Relaxed point defects in Ho2Ni2Pb (Cmmm)

Each is one defect in a periodic cell, named by the atoms that it adds and removes. Nearby atoms may have rearranged, and its site needn't be the most stable one. Unless it was free, the lattice is the bulk crystal's, which may come from another functional.

One interstitial N atom (Ho20NNi20Pb10), relaxed in r2SCAN with the lattice free:
51
Lattice="1.9787 -7.0568 7.3108 1.9787 7.0568 7.3108 -11.88 0 -7.3085" pbc="T T T"
Pb -9.903 -0.031 -5.443
Ni -9.983 -2.797 -1.928
Pb -9.89 -0.017 -1.842
Pb -5.947 -0.005 -1.83
Ni -9.901 2.828 -1.847
N -7.92 -4.163 -0.004
Ho -7.92 -2.015 -0.004
Ho -3.96 -1.992 -0.001
Ho -7.92 1.998 -0.004
Ho -3.979 1.988 0.006
Ho -9.883 5.05 -0.024
Ni -3.944 -4.224 1.839
Ni -1.975 -2.838 1.807
Pb -5.95 -0.017 1.833
Pb -1.99 -0.01 1.81
Ni -5.938 2.828 1.838
Ni -1.978 2.831 1.831
Ni -7.942 4.206 1.838
Ni -3.941 4.225 1.818
Ni -7.922 -4.216 1.935
Ni -5.856 -2.797 1.919
Ho -1.98 -5.078 3.65
Ho -0.027 -2 3.641
Ho -7.924 1.978 3.644
Ho -3.958 1.979 3.641
Ho -1.98 5.079 3.65
Ho -5.937 -5.079 3.658
Ho -7.93 -2.033 3.651
Ho -3.933 -2 3.658
Ho -0.002 1.979 3.659
Ho -5.931 5.024 3.651
Pb -5.937 -0.031 5.434
Ni -5.939 2.841 5.367
Ni -3.88 4.264 5.395
Ni -3.948 -4.235 5.477
Ni -0.016 -4.224 5.46
Ni -5.918 -2.85 5.464
Ni -1.984 -2.838 5.492
Pb -1.969 -0.01 5.49
Ni -1.982 2.831 5.468
Ni -0.018 4.225 5.482
Ho 1.974 -5.1 7.299
Ho -3.978 -2.007 7.326
Ho 0.001 -1.992 7.3
Ho -3.955 1.957 7.311
Ho 0.019 1.988 7.294
Pb -1.969 -0.01 9.13
Pb 1.987 -0.005 9.129
Ni 1.967 2.822 9.133
Ni 1.899 -2.793 9.216
Pb 1.967 -0.01 12.791
